Relaxed point defects in HgAl2Te4 (I-4)

Each is one defect in a periodic cell, named by the atoms that it adds and removes. Nearby atoms may have rearranged, and its site needn't be the most stable one. Unless it was free, the lattice is the bulk crystal's, which may come from another functional.

Zn in place of one Al atom (Al15Hg8Te32Zn, charge +1), loosely relaxed in r2SCAN+rVV10:
56
Lattice="-12.3515 0 0 0 -12.3515 0 -6.1758 -6.1758 11.7953" pbc="T T T"
Hg -6.137 -12.353 0.02
Hg -6.221 -6.141 0.012
Al -9.206 -3.102 0.066
Al -3.158 -3.082 0.062
Te -11.327 -10.292 1.364
Te -1.006 -8.266 1.355
Te -4.427 -10.808 1.692
Te -7.906 -7.734 1.67
Te -10.604 -4.626 1.696
Te -4.486 -4.643 1.687
Te -7.845 -1.557 1.672
Te -1.733 -1.566 1.668
Al -6.169 -9.263 2.944
Al -12.352 -3.091 2.959
Al -6.171 -3.096 2.999
Zn -12.385 -9.254 3.78
Te -10.858 -13.67 4.216
Te -7.716 -10.962 4.23
Te -4.632 -7.543 4.225
Te -13.862 -4.837 4.231
Te -4.665 -13.73 4.305
Te -7.693 -4.783 4.318
Te -13.977 -11.088 4.422
Te -10.756 -7.441 4.407
Hg -9.32 -15.397 5.859
Al -6.206 -12.335 5.911
Hg -9.235 -9.272 5.91
Hg -3.133 -9.23 5.921
Al -6.151 -6.189 5.918
Hg -15.405 -3.098 5.866
Al -12.356 -12.411 5.98
Al -12.355 -6.111 5.981
Te -7.568 -13.889 7.531
Te -4.77 -4.646 7.534
Te -13.685 -13.966 7.602
Te -10.952 -10.846 7.55
Te -4.83 -10.804 7.551
Te -13.738 -7.689 7.56
Te -7.511 -7.738 7.554
Te -11.002 -4.573 7.594
Al -15.376 -12.304 8.742
Al -9.324 -6.241 8.745
Al -9.252 -12.369 8.851
Al -15.437 -6.164 8.858
Te -7.799 -16.88 10.005
Te -16.918 -13.988 10.019
Te -13.906 -10.621 10.149
Te -7.815 -10.594 10.182
Te -16.893 -7.918 10.19
Te -10.816 -7.897 10.159
Te -13.981 -16.833 10.275
Te -10.714 -14.027 10.286
Hg -6.4 -6.386 11.548
Hg -18.306 -12.109 11.557
Al -9.223 -15.581 11.767
Al -15.488 -15.306 11.763

Zn in place of one Al atom (Al31Hg16Te64Zn, charge -1), relaxed in r2SCAN+rVV10:
112
Lattice="0 -12.3515 -11.7953 -12.3515 0 -11.7953 12.3515 0 -11.7953" pbc="T T T"
Te -1.503 -11.015 -31.143
Hg -3.024 -9.34 -29.553
Al -6.167 -12.35 -29.467
Al -0.039 -12.334 -29.464
Al 6.174 -12.345 -29.468
Te 1.392 -10.82 -27.86
Te -1.397 -7.701 -27.862
Te -4.789 -10.823 -27.845
Al 3.081 -12.342 -26.554
Te -7.743 -10.64 -25.246
Te -1.587 -10.646 -25.223
Te 4.596 -10.643 -25.223
Te -4.594 -7.884 -25.225
Te 1.59 -7.881 -25.226
Te -1.585 -4.466 -25.224
Hg -12.267 -12.279 -23.583
Hg 6.191 -12.344 -23.616
Al -9.276 -9.299 -23.572
Al -3.091 -9.264 -23.571
Al 3.093 -9.259 -23.571
Hg 0.014 -6.168 -23.628
Al -3.081 -3.08 -23.568
Al 3.09 -3.077 -23.572
Te -4.487 -10.789 -21.955
Te 1.694 -10.79 -21.959
Te 7.882 -10.775 -21.964
Te -7.887 -7.744 -21.96
Te -1.696 -7.731 -21.957
Te 4.483 -7.732 -21.953
Te -4.482 -4.611 -21.959
Te 1.698 -4.607 -21.951
Te -1.683 -1.542 -21.978
Te -10.612 -10.785 -21.927
Al -6.188 -9.263 -20.64
Al -0.001 -9.261 -20.644
Al 6.186 -9.258 -20.641
Al -0.007 -3.073 -20.648
Te -7.694 -10.957 -19.3
Te -1.508 -10.97 -19.32
Te 4.673 -10.974 -19.327
Te -4.671 -7.553 -19.324
Te 1.511 -7.557 -19.319
Te 7.698 -7.573 -19.297
Te -10.847 -7.515 -19.342
Te -7.688 -4.803 -19.334
Te -1.509 -4.79 -19.322
Te 4.671 -4.796 -19.32
Te -4.661 -1.372 -19.332
Te 1.491 -1.371 -19.31
Hg -9.32 -9.196 -17.758
Hg -3.094 -9.258 -17.712
Hg 3.1 -9.273 -17.713
Al -12.311 -6.188 -17.668
Al -6.182 -6.173 -17.671
Al -0.001 -6.171 -17.673
Al 6.183 -6.177 -17.673
Hg -9.27 -3.118 -17.712
Hg -3.076 -3.063 -17.713
Hg 3.083 -3.078 -17.729
Te 1.389 -10.826 -16.05
Te -7.566 -7.699 -16.052
Te -1.393 -7.695 -16.052
Te 4.785 -7.694 -16.051
Te -4.795 -4.63 -16.064
Te 1.389 -4.644 -16.053
Te 7.56 -4.641 -16.052
Te -7.562 -1.535 -16.067
Te 4.787 -1.525 -16.054
Te -4.788 -10.825 -16.048
Te -10.966 -4.633 -16.024
Te -1.389 -1.534 -16.027
Al 9.267 -6.178 -14.759
Al -3.082 -12.345 -14.734
Al -9.25 -6.161 -14.742
Al -3.098 -6.159 -14.75
Al 3.08 -6.175 -14.734
Al -9.255 -0.008 -14.748
Al -3.105 -0.009 -14.741
Te -4.603 -7.887 -13.454
Te -1.58 -10.648 -13.414
Te 1.582 -7.879 -13.416
Te -7.739 -4.46 -13.412
Te -1.577 -4.47 -13.426
Te 4.599 -4.463 -13.427
Te -10.77 -1.706 -13.427
Te -4.61 -1.718 -13.414
Te 1.586 -1.71 -13.433
Te 7.756 -1.714 -13.429
Al -3.073 -9.223 -11.776
Hg -0.077 -6.252 -11.785
Hg -6.145 -6.184 -11.828
Hg 6.165 -6.19 -11.818
Al -3.086 -3.095 -11.777
Al 3.083 -3.09 -11.774
Hg -6.2 0.001 -11.826
Hg -0.007 -0.014 -11.832
Te 1.68 -4.625 -10.185
Te -1.702 -1.561 -10.154
Te 4.478 -1.556 -10.163
Te -1.747 -7.732 -10.128
Te -4.47 -4.619 -10.146
Te -7.887 -1.549 -10.143
Al -6.178 -3.085 -8.855
Al 0.006 -3.095 -8.853
Zn -0.003 -9.26 -8.848
Al 6.174 -3.085 -8.844
Te -1.488 -4.806 -7.52
Te -4.668 -1.382 -7.523
Te 1.513 -1.385 -7.524
Hg -3.075 -3.103 -5.936
Al 0.005 -0.001 -5.877
Te -1.393 -1.525 -4.26

Zn in place of one Al atom (Al31Hg16Te64Zn, atomic moments summing to 0.6 μB), relaxed in r2SCAN+rVV10:
112
Lattice="0 -12.3515 -11.7953 -12.3515 0 -11.7953 12.3515 0 -11.7953" pbc="T T T"
Te -1.491 -10.973 -31.13
Al -6.166 -12.347 -29.477
Al -0.03 -12.344 -29.475
Al 6.17 -12.347 -29.472
Hg -3.043 -9.325 -29.527
Te -1.391 -7.697 -27.852
Te -4.795 -10.819 -27.841
Te 1.382 -10.824 -27.849
Te -7.736 -10.645 -25.252
Te -1.58 -10.649 -25.223
Te 4.597 -10.649 -25.219
Te -4.593 -7.884 -25.224
Te 1.583 -7.882 -25.226
Te -1.577 -4.461 -25.213
Hg -12.281 -12.303 -23.59
Hg 6.185 -12.349 -23.613
Al -9.269 -9.293 -23.592
Al -3.088 -9.265 -23.574
Al 3.09 -9.261 -23.574
Hg 0.01 -6.177 -23.618
Al -3.082 -3.075 -23.567
Te -4.483 -10.792 -21.954
Te 1.695 -10.792 -21.957
Te 7.89 -10.779 -21.96
Te -7.895 -7.741 -21.956
Te -1.702 -7.731 -21.953
Te 4.479 -7.731 -21.952
Te -4.481 -4.613 -21.954
Te 1.7 -4.608 -21.952
Te -1.69 -1.529 -21.958
Te -10.6 -10.799 -21.946
Al -0.004 -3.074 -20.65
Al -6.188 -9.264 -20.647
Al -0.002 -9.261 -20.647
Al 6.187 -9.258 -20.647
Te -7.7 -10.959 -19.305
Te -1.511 -10.97 -19.323
Te 4.673 -10.972 -19.33
Te -10.858 -7.56 -19.328
Te -4.669 -7.557 -19.326
Te 1.517 -7.559 -19.322
Te 7.705 -7.571 -19.3
Te -7.701 -4.798 -19.328
Te -1.507 -4.793 -19.327
Te 4.672 -4.795 -19.319
Te -4.65 -1.38 -19.325
Te 1.505 -1.375 -19.312
Hg -3.091 -9.265 -17.711
Hg 3.097 -9.273 -17.712
Hg -9.301 -9.216 -17.731
Al -12.32 -6.181 -17.68
Al -6.183 -6.176 -17.681
Al 0.001 -6.175 -17.678
Al 6.185 -6.177 -17.676
Hg -3.067 -3.082 -17.705
Hg 3.088 -3.085 -17.72
Te 1.385 -10.822 -16.05
Te -1.392 -7.698 -16.053
Te 4.785 -7.696 -16.053
Te -4.804 -4.631 -16.065
Te 1.381 -4.64 -16.053
Te -7.554 -1.536 -16.068
Te -4.794 -10.823 -16.048
Te -7.562 -7.701 -16.048
Te -10.974 -4.633 -16.027
Te 7.556 -4.64 -16.044
Te -1.383 -1.537 -16.028
Te 4.787 -1.527 -16.047
Al -3.101 -6.162 -14.761
Al 9.268 -6.169 -14.752
Al 3.078 0.001 -14.752
Al -3.084 -12.346 -14.746
Al -9.256 -6.164 -14.747
Al 3.08 -6.172 -14.747
Al -3.099 -0.007 -14.747
Te -4.611 -7.886 -13.461
Te -1.571 -10.654 -13.42
Te 1.578 -7.875 -13.424
Te -7.739 -4.468 -13.416
Te -1.578 -4.468 -13.434
Te 4.601 -4.469 -13.42
Te -10.771 -1.709 -13.438
Te -4.613 -1.711 -13.42
Te 1.58 -1.718 -13.423
Te 7.755 -1.709 -13.425
Al -3.079 -9.232 -11.798
Hg -6.148 -6.189 -11.821
Hg -0.064 -6.232 -11.797
Hg 6.172 -6.192 -11.818
Al -9.262 -3.08 -11.784
Al -3.088 -3.091 -11.786
Al 3.084 -3.098 -11.773
Hg -6.197 0.001 -11.818
Hg -0.004 -0.012 -11.823
Te -4.468 -4.62 -10.151
Te 1.679 -4.635 -10.167
Te -1.707 -1.56 -10.155
Te 4.47 -1.553 -10.156
Te -1.757 -7.723 -10.149
Te -7.89 -1.549 -10.146
Zn -0.002 -9.262 -8.945
Al -6.178 -3.085 -8.861
Al -0.002 -3.092 -8.852
Al 6.171 -3.084 -8.854
Te -1.502 -4.802 -7.52
Te -4.669 -1.382 -7.523
Te 1.513 -1.383 -7.527
Hg -3.084 -3.099 -5.924
Hg 3.073 -3.102 -5.909
Al 0.002 0.001 -5.882
Te -1.39 -1.528 -4.26
Al 3.097 -0.007 -2.965
